Relaxed structures: V5W4

In V5W4, one W atom in 16 (next to 8 V) was replaced by Nb or Mo. All runs used one cell of 36 atoms, in which the atoms and the lattice relaxed.

V5W4 (P-3m1), relaxed in HSE12:
{"group": "P-3m1", "cell": {"a": 4.348, "c": 7.782}, "sites": [["V", "1a", 0, 0, 0], ["V", "2d", "1/3", "2/3", 0.2259], ["V", "2d", "1/3", "2/3", 0.5543], ["W", "2c", 0, 0, 0.3343], ["W", "2d", "1/3", "2/3", 0.8867]]}

V5W4 (P-3m1), relaxed in HSE06:
{"group": "P-3m1", "cell": {"a": 4.347, "c": 7.808}, "sites": [["V", "1a", 0, 0, 0], ["V", "2d", "1/3", "2/3", 0.2249], ["V", "2d", "1/3", "2/3", 0.5548], ["W", "2c", 0, 0, 0.3342], ["W", "2d", "1/3", "2/3", 0.8872]]}

Nb substituting for W (next to 8 V) in V5W4 (P-3m1), 1 in 16, relaxed in r2SCAN:
{"group": "P3m1", "cell": {"a": 8.654, "c": 7.988}, "sites": [["Nb", "1b", "1/3", "2/3", 0.1117], ["V", "1a", 0, 0, 0.2239], ["V", "1a", 0, 0, 0.555], ["V", "1b", "1/3", "2/3", 0.4478], ["V", "1b", "1/3", "2/3", 0.7732], ["V", "1c", "2/3", "1/3", 0.9995], ["V", "3d", 0.1651, 0.3302, 0.9991], ["V", "3d", 0.3334, 0.1667, 0.7762], ["V", "3d", 0.3335, 0.1667, 0.4447], ["V", "3d", 0.5002, 0.0003, 0.5556], ["V", "3d", 0.5016, 0.0031, 0.2245], ["W", "1a", 0, 0, 0.8881], ["W", "1c", "2/3", "1/3", 0.3346], ["W", "1c", "2/3", "1/3", 0.666], ["W", "3d", 0.1664, 0.3327, 0.3351], ["W", "3d", 0.1665, 0.333, 0.6656], ["W", "3d", 0.3333, 0.1667, 0.1118], ["W", "3d", 0.5003, 0.0006, 0.8876]]}

Nb substituting for W (next to 8 V) in V5W4 (P-3m1), 1 in 16, relaxed in PBEsol:
{"group": "P3m1", "cell": {"a": 8.607, "c": 7.926}, "sites": [["Nb", "1a", 0, 0, 0.8882], ["V", "1a", 0, 0, 0.2264], ["V", "1a", 0, 0, 0.5524], ["V", "1b", "1/3", "2/3", 0.0005], ["V", "1c", "2/3", "1/3", 0.4451], ["V", "1c", "2/3", "1/3", 0.7761], ["V", "3d", 0, 0.5, 0.5551], ["V", "3d", 0.0001, 0.5001, 0.2238], ["V", "3d", 0.1668, 0.3337, 0.4447], ["V", "3d", 0.168, 0.336, 0.7758], ["V", "3d", 0.336, 0.168, 0.0007], ["W", "1b", "1/3", "2/3", 0.334], ["W", "1b", "1/3", "2/3", 0.6657], ["W", "1c", "2/3", "1/3", 0.1118], ["W", "3d", 0.167, 0.334, 0.1125], ["W", "3d", 0.3338, 0.1669, 0.3341], ["W", "3d", 0.334, 0.167, 0.665], ["W", "3d", 0.5, 0.0001, 0.8883]]}

Nb substituting for W (next to 8 V) in V5W4 (P-3m1), 1 in 16, relaxed in HSE06:
{"group": "P3m1", "cell": {"a": 8.466, "c": 8.264}, "sites": [["Nb", "1b", "1/3", "2/3", 0.1104], ["V", "1a", 0, 0, 0.2246], ["V", "1a", 0, 0, 0.5538], ["V", "1b", "1/3", "2/3", 0.4487], ["V", "1b", "1/3", "2/3", 0.7737], ["V", "1c", "2/3", "1/3", 0.9994], ["V", "3d", 0.165, 0.33, 0.9989], ["V", "3d", 0.3331, 0.1665, 0.4467], ["V", "3d", 0.3338, 0.1669, 0.7757], ["V", "3d", 0.5001, 0.0002, 0.554], ["V", "3d", 0.5017, 0.0034, 0.2249], ["W", "1a", 0, 0, 0.8891], ["W", "1c", "2/3", "1/3", 0.334], ["W", "1c", "2/3", "1/3", 0.6661], ["W", "3d", 0.1664, 0.3328, 0.3348], ["W", "3d", 0.1665, 0.3329, 0.6659], ["W", "3d", 0.3333, 0.1667, 0.1109], ["W", "3d", 0.5002, 0.0005, 0.8883]]}

Mo substituting for W (next to 8 V) in V5W4 (P-3m1), 1 in 16, relaxed in r2SCAN:
{"group": "P3m1", "cell": {"a": 8.66, "c": 7.938}, "sites": [["Mo", "1b", "1/3", "2/3", 0.112], ["V", "1a", 0, 0, 0.2229], ["V", "1a", 0, 0, 0.5563], ["V", "1b", "1/3", "2/3", 0.4433], ["V", "1b", "1/3", "2/3", 0.7772], ["V", "1c", "2/3", "1/3", 0.0003], ["V", "3d", 0.0002, 0.5001, 0.5554], ["V", "3d", 0.001, 0.5005, 0.2231], ["V", "3d", 0.1672, 0.3343, 0.0003], ["V", "3d", 0.3331, 0.1666, 0.7768], ["V", "3d", 0.3336, 0.1668, 0.4442], ["W", "1a", 0, 0, 0.8884], ["W", "1c", "2/3", "1/3", 0.3342], ["W", "1c", "2/3", "1/3", 0.6651], ["W", "3d", 0.1662, 0.3323, 0.335], ["W", "3d", 0.1668, 0.3336, 0.6659], ["W", "3d", 0.3334, 0.1667, 0.1118], ["W", "3d", 0.5005, 0.0009, 0.8876]]}

Mo substituting for W (next to 8 V) in V5W4 (P-3m1), 1 in 16, relaxed in PBEsol:
{"group": "P3m1", "cell": {"a": 8.604, "c": 7.895}, "sites": [["Mo", "1a", 0, 0, 0.888], ["V", "1a", 0, 0, 0.2229], ["V", "1a", 0, 0, 0.5563], ["V", "1b", "1/3", "2/3", 0.9997], ["V", "1c", "2/3", "1/3", 0.4441], ["V", "1c", "2/3", "1/3", 0.7771], ["V", "3d", 0.0002, 0.5001, 0.5555], ["V", "3d", 0.1662, 0.3323, 0.7769], ["V", "3d", 0.1666, 0.3332, 0.4448], ["V", "3d", 0.3324, 0.1662, 0.9997], ["V", "3d", 0.5001, 0.0002, 0.2232], ["W", "1b", "1/3", "2/3", 0.3346], ["W", "1b", "1/3", "2/3", 0.666], ["W", "1c", "2/3", "1/3", 0.1116], ["W", "3d", 0, 0.5, 0.8882], ["W", "3d", 0.167, 0.334, 0.1122], ["W", "3d", 0.3331, 0.1665, 0.3339], ["W", "3d", 0.3341, 0.1671, 0.6653]]}

Mo substituting for W (next to 8 V) in V5W4 (P-3m1), 1 in 16, relaxed in HSE12:
{"group": "P3m1", "cell": {"a": 8.693, "c": 7.78}, "sites": [["Mo", "1b", "1/3", "2/3", 0.1134], ["V", "1a", 0, 0, 0.2255], ["V", "1a", 0, 0, 0.5547], ["V", "1b", "1/3", "2/3", 0.4432], ["V", "1b", "1/3", "2/3", 0.7756], ["V", "1c", "2/3", "1/3", 0.0003], ["V", "3d", 0.0002, 0.5001, 0.5536], ["V", "3d", 0.0012, 0.5006, 0.2252], ["V", "3d", 0.1673, 0.3345, 0.0007], ["V", "3d", 0.3329, 0.1665, 0.7743], ["V", "3d", 0.3338, 0.1669, 0.4457], ["W", "1a", 0, 0, 0.8868], ["W", "1c", "2/3", "1/3", 0.3341], ["W", "1c", "2/3", "1/3", 0.6654], ["W", "3d", 0.166, 0.332, 0.335], ["W", "3d", 0.1668, 0.3337, 0.6664], ["W", "3d", 0.3334, 0.1667, 0.1133], ["W", "3d", 0.5006, 0.0011, 0.8861]]}

Mo substituting for W (next to 8 V) in V5W4 (P-3m1), 1 in 16, relaxed in HSE06:
{"group": "P3m1", "cell": {"a": 8.689, "c": 7.808}, "sites": [["Mo", "1b", "1/3", "2/3", 0.1129], ["V", "1a", 0, 0, 0.2244], ["V", "1a", 0, 0, 0.5551], ["V", "1b", "1/3", "2/3", 0.4432], ["V", "1b", "1/3", "2/3", 0.7763], ["V", "1c", "2/3", "1/3", 0.0003], ["V", "3d", 0.0003, 0.5001, 0.5542], ["V", "3d", 0.0012, 0.5006, 0.2244], ["V", "3d", 0.1672, 0.3345, 0.0005], ["V", "3d", 0.333, 0.1665, 0.7753], ["V", "3d", 0.3338, 0.1669, 0.4453], ["W", "1a", 0, 0, 0.8873], ["W", "1c", "2/3", "1/3", 0.3341], ["W", "1c", "2/3", "1/3", 0.6656], ["W", "3d", 0.1661, 0.3322, 0.3348], ["W", "3d", 0.1669, 0.3337, 0.6663], ["W", "3d", 0.3334, 0.1667, 0.1128], ["W", "3d", 0.5005, 0.001, 0.8866]]}
